Relaxed structures from a DFT study of one HCl molecule on free-standing pristine hexagonal bilayer SiO2

They can include metastable forms, forms that only their symmetry keeps from distorting, and reference structures, such as a clean host or a free molecule. Many lattices were held, and may come from another functional. Learned potentials proposed many of the starting structures, and made any amorphous part.

A sheet (1 Cl, 1 H, 56 O and 28 Si atoms), relaxed in r2SCAN+rVV10:
86
Lattice="13.1536 4.5565 0 -10.5229 9.1131 0 0 0 18" pbc="T T F"
O -1.322 2.292 5.585
O 1.309 2.27 5.6
O 3.939 2.294 5.601
O -5.248 4.561 5.601
O 0.013 4.56 5.598
O 5.276 4.56 5.602
O 10.535 4.558 5.6
O -6.586 6.826 5.603
O -1.324 6.826 5.601
O 1.308 6.849 5.601
O 3.939 6.825 5.603
O 9.201 6.827 5.598
O -3.955 6.85 5.602
O 6.57 6.85 5.6
O -7.88 9.116 5.604
O -2.618 9.116 5.602
O 2.644 9.115 5.604
O -3.954 11.382 5.602
O -1.324 11.406 5.602
O 1.307 11.381 5.605
O 3.937 11.407 5.604
Si 2.631 1.522 6.137
Si -0.003 3.04 6.127
Si 5.261 3.041 6.137
Si -5.263 6.08 6.138
Si -0.001 6.079 6.135
Si 5.262 6.079 6.137
Si 10.524 6.079 6.127
Si -7.895 7.597 6.141
Si -2.632 7.597 6.137
Si 2.63 7.597 6.138
Si 7.892 7.598 6.134
Si -2.633 10.634 6.138
Si 2.63 10.634 6.141
Si -0.002 12.153 6.138
O 2.629 1.527 7.749
O -0.018 3.034 7.742
O -0.001 6.074 7.748
O 5.265 6.079 7.749
O 10.536 6.088 7.742
O 7.896 7.596 7.747
O 5.26 3.041 7.75
O -5.262 6.079 7.75
O -7.895 7.595 7.752
O -2.63 7.596 7.75
O 2.629 7.593 7.751
O -2.633 10.633 7.751
O 2.629 10.632 7.753
O -0.006 12.157 7.751
Si 2.632 1.521 9.362
Si 0 3.04 9.351
Si 5.26 3.042 9.363
Si -5.263 6.081 9.363
Si -0.003 6.077 9.36
Si 5.266 6.08 9.362
Si 10.521 6.075 9.351
Si -7.896 7.595 9.366
Si -2.631 7.598 9.363
Si 2.631 7.593 9.364
Si 7.895 7.601 9.359
Si -2.634 10.635 9.363
Si 2.628 10.631 9.367
Si -0.003 12.15 9.363
O -1.271 2.201 9.907
O 3.97 2.24 9.898
O 1.341 2.333 9.891
O 6.599 2.326 9.898
O -0.076 4.554 9.891
O 5.21 4.561 9.897
O 10.465 4.561 9.892
O -3.918 6.79 9.897
O 1.347 6.775 9.896
O 6.613 6.787 9.895
O -6.55 6.886 9.899
O -1.286 6.888 9.896
O 3.979 6.888 9.896
O 9.247 6.898 9.89
O -7.946 9.117 9.893
O -2.686 9.116 9.898
O 2.568 9.111 9.898
O 7.837 9.118 9.896
O 3.973 11.339 9.898
O -1.295 11.351 9.899
O 1.336 11.436 9.894
H -0.541 0.931 11.535
Cl -0.064 0.132 12.415

A sheet (1 Cl, 1 H, 56 O and 28 Si atoms), relaxed in r2SCAN+rVV10:
86
Lattice="13.1536 4.5565 0 -10.5229 9.1131 0 0 0 18" pbc="T T F"
O 1.292 2.239 5.608
O -1.339 2.319 5.612
O 3.924 2.319 5.606
O -5.216 4.556 5.608
O 0.047 4.557 5.609
O 5.309 4.556 5.607
O 10.569 4.558 5.61
O -6.598 6.795 5.606
O -1.337 6.795 5.609
O 3.923 6.794 5.609
O 9.184 6.795 5.61
O -3.968 6.874 5.608
O 1.293 6.876 5.609
O 6.554 6.875 5.61
O -7.845 9.113 5.593
O -2.583 9.113 5.609
O 2.678 9.113 5.609
O -3.967 11.35 5.608
O -1.337 11.431 5.61
O 1.293 11.353 5.612
O 3.924 11.431 5.608
Si 2.632 1.517 6.134
Si 0 3.039 6.144
Si 5.263 3.037 6.141
Si -5.26 6.075 6.141
Si 0.002 6.076 6.144
Si 5.262 6.074 6.144
Si 10.522 6.076 6.147
Si -7.891 7.597 6.134
Si -2.629 7.594 6.144
Si 2.632 7.594 6.144
Si 7.892 7.594 6.145
Si -2.629 10.631 6.144
Si 2.631 10.632 6.144
Si 0 12.152 6.147
O 2.634 1.502 7.749
O -7.889 7.612 7.749
O 0.006 3.04 7.757
O 5.26 3.035 7.754
O -5.264 6.077 7.754
O 0.002 6.077 7.757
O 5.261 6.071 7.756
O 10.52 6.076 7.759
O -2.631 7.592 7.756
O 2.632 7.595 7.757
O 7.89 7.597 7.757
O -2.63 10.631 7.757
O 2.637 10.631 7.757
O -0.002 12.153 7.759
Si 2.63 1.521 9.358
Si -0.002 3.041 9.37
Si 5.264 3.033 9.367
Si -5.262 6.077 9.367
Si 0.003 6.077 9.37
Si 5.261 6.071 9.369
Si 10.52 6.078 9.373
Si -7.892 7.594 9.358
Si -2.63 7.592 9.369
Si 2.633 7.595 9.37
Si 7.888 7.595 9.37
Si -2.628 10.63 9.37
Si 2.63 10.632 9.37
Si -0.001 12.154 9.373
O -1.285 2.229 9.899
O 3.983 2.206 9.897
O 1.35 2.335 9.898
O 6.61 2.332 9.903
O -0.058 4.559 9.905
O 5.191 4.551 9.902
O 10.449 4.559 9.904
O -3.912 6.774 9.903
O 1.348 6.784 9.905
O 6.609 6.772 9.903
O -6.539 6.909 9.897
O -1.282 6.89 9.904
O 3.979 6.887 9.904
O 9.239 6.9 9.905
O -7.991 9.114 9.914
O -2.697 9.111 9.903
O 2.574 9.114 9.905
O 7.811 9.116 9.902
O -1.282 11.334 9.905
O 3.982 11.337 9.898
O 1.347 11.446 9.899
H -9.465 9.117 11.53
Cl -10.398 9.117 12.407

A sheet (1 Cl, 1 H, 56 O and 28 Si atoms), relaxed in r2SCAN+rVV10:
86
Lattice="13.1536 4.5565 0 -10.5229 9.1131 0 0 0 18" pbc="T T F"
O 3.954 2.283 6.82
O -0.007 4.564 6.82
O -6.564 6.839 6.82
O 9.202 6.838 6.82
O 2.633 9.106 6.82
O -1.315 11.38 6.82
O -1.315 2.275 6.876
O 1.318 2.285 6.876
O 6.581 2.281 6.859
O -5.263 4.557 6.859
O 5.269 4.558 6.853
O 10.518 4.554 6.876
O -3.937 6.826 6.853
O -1.308 6.845 6.853
O 1.32 6.831 6.859
O 3.947 6.83 6.853
O 6.575 6.839 6.853
O -7.892 9.116 6.876
O -2.64 9.112 6.853
O 1.321 11.392 6.876
O 3.954 11.387 6.876
Si 2.647 1.531 7.388
Si 5.262 3.038 7.385
Si -0.001 3.055 7.389
Si -5.26 6.078 7.385
Si 0.001 6.073 7.385
Si 5.264 6.076 7.389
Si 10.507 6.082 7.389
Si -7.873 7.588 7.388
Si -2.628 7.594 7.389
Si 2.634 7.596 7.385
Si 7.895 7.593 7.385
Si -2.626 10.631 7.385
Si 2.636 10.614 7.389
Si -0.012 12.139 7.389
Cl 0.002 0 8.995
O 2.719 1.572 8.997
O 5.251 3.036 9
O -0.002 3.139 8.998
O -5.267 6.086 9
O -0.002 6.063 9
O 5.263 6.075 9.001
O 10.435 6.124 8.998
O -7.801 7.547 8.998
O -2.629 7.594 9.001
O 2.638 7.606 9
O 7.902 7.584 9
O 2.635 10.531 8.998
O -2.616 10.633 9
O -0.084 12.097 8.998
H 0.005 0.005 10.282
Si 2.651 1.533 10.603
Si 5.263 3.039 10.614
Si -0.001 3.06 10.604
Si -5.258 6.077 10.614
Si 0.001 6.075 10.614
Si 5.264 6.075 10.613
Si 10.503 6.084 10.604
Si -7.869 7.585 10.603
Si -2.628 7.594 10.612
Si 2.635 7.594 10.614
Si 7.893 7.593 10.614
Si -2.628 10.63 10.614
Si 2.635 10.609 10.604
Si -0.016 12.137 10.604
O -1.309 2.265 11.118
O 1.312 2.274 11.118
O 6.581 2.281 11.142
O 5.267 4.557 11.149
O 10.53 4.554 11.118
O -3.937 6.825 11.149
O -1.308 6.845 11.149
O 1.32 6.831 11.142
O 3.948 6.832 11.149
O 6.577 6.837 11.149
O -7.903 9.116 11.118
O -2.639 9.112 11.149
O 7.889 9.113 11.142
O 1.326 11.401 11.118
O 3.948 11.397 11.118
O 3.954 2.283 11.179
O -0.006 4.564 11.18
O -6.564 6.839 11.179
O 9.203 6.839 11.18
O 2.633 9.105 11.179
O -1.316 11.38 11.18

A sheet (1 Cl, 1 H, 56 O and 28 Si atoms), relaxed in r2SCAN+rVV10:
86
Lattice="13.1536 4.5565 0 -10.5229 9.1131 0 0 0 18" pbc="T T F"
Cl -10.439 9.07 5.606
H -9.484 9.11 6.46
O -1.291 2.235 8.087
O 3.978 2.211 8.091
O 1.344 2.328 8.087
O 6.605 2.325 8.085
O 5.196 4.549 8.085
O -0.052 4.559 8.082
O 10.456 4.559 8.083
O -3.917 6.779 8.085
O 1.343 6.79 8.084
O 6.604 6.778 8.084
O -6.543 6.904 8.09
O -1.288 6.883 8.084
O 3.973 6.879 8.084
O 9.234 6.893 8.081
O -7.989 9.113 8.072
O -2.691 9.11 8.085
O 2.58 9.112 8.082
O 7.816 9.116 8.085
O -1.287 11.339 8.082
O 3.977 11.341 8.089
O 1.342 11.437 8.089
Si 2.627 1.52 8.628
Si -0.004 3.041 8.617
Si 5.262 3.032 8.621
Si -5.263 6.077 8.621
Si 0.001 6.077 8.618
Si 5.259 6.069 8.619
Si 10.519 6.078 8.613
Si -7.894 7.593 8.629
Si -2.631 7.592 8.619
Si 2.632 7.594 8.618
Si 7.886 7.595 8.617
Si -2.63 10.63 8.618
Si 2.628 10.63 8.618
Si -0.002 12.153 8.614
O 2.63 1.502 10.237
O 0.005 3.039 10.23
O 5.259 3.034 10.233
O -5.266 6.077 10.233
O 0 6.075 10.231
O 5.26 6.07 10.231
O 10.519 6.077 10.227
O -7.89 7.612 10.238
O -2.632 7.592 10.232
O 2.632 7.595 10.231
O 7.888 7.596 10.23
O -2.632 10.631 10.231
O 2.636 10.63 10.231
O -0.002 12.152 10.228
Si -0.001 3.039 11.843
Si 5.262 3.036 11.847
Si -5.262 6.075 11.846
Si 0 6.076 11.844
Si 5.261 6.073 11.844
Si 10.521 6.076 11.839
Si -2.63 7.593 11.845
Si 2.631 7.594 11.844
Si 7.891 7.594 11.843
Si -2.629 10.631 11.844
Si 2.63 10.631 11.843
Si 0 12.152 11.84
Si 2.63 1.516 11.853
Si -7.892 7.596 11.853
O -1.308 2.265 12.375
O 1.322 2.293 12.38
O 3.954 2.263 12.382
O 6.585 2.29 12.381
O -0.017 4.557 12.38
O 5.245 4.555 12.382
O 10.507 4.557 12.376
O -6.568 6.849 12.382
O -3.938 6.82 12.381
O -1.307 6.849 12.38
O 1.324 6.82 12.379
O 3.954 6.847 12.379
O 6.584 6.819 12.379
O 9.215 6.849 12.377
O -7.909 9.113 12.394
O -2.647 9.112 12.38
O 2.615 9.112 12.38
O 7.874 9.112 12.38
O -1.306 11.377 12.378
O 1.324 11.406 12.376
O 3.954 11.376 12.38
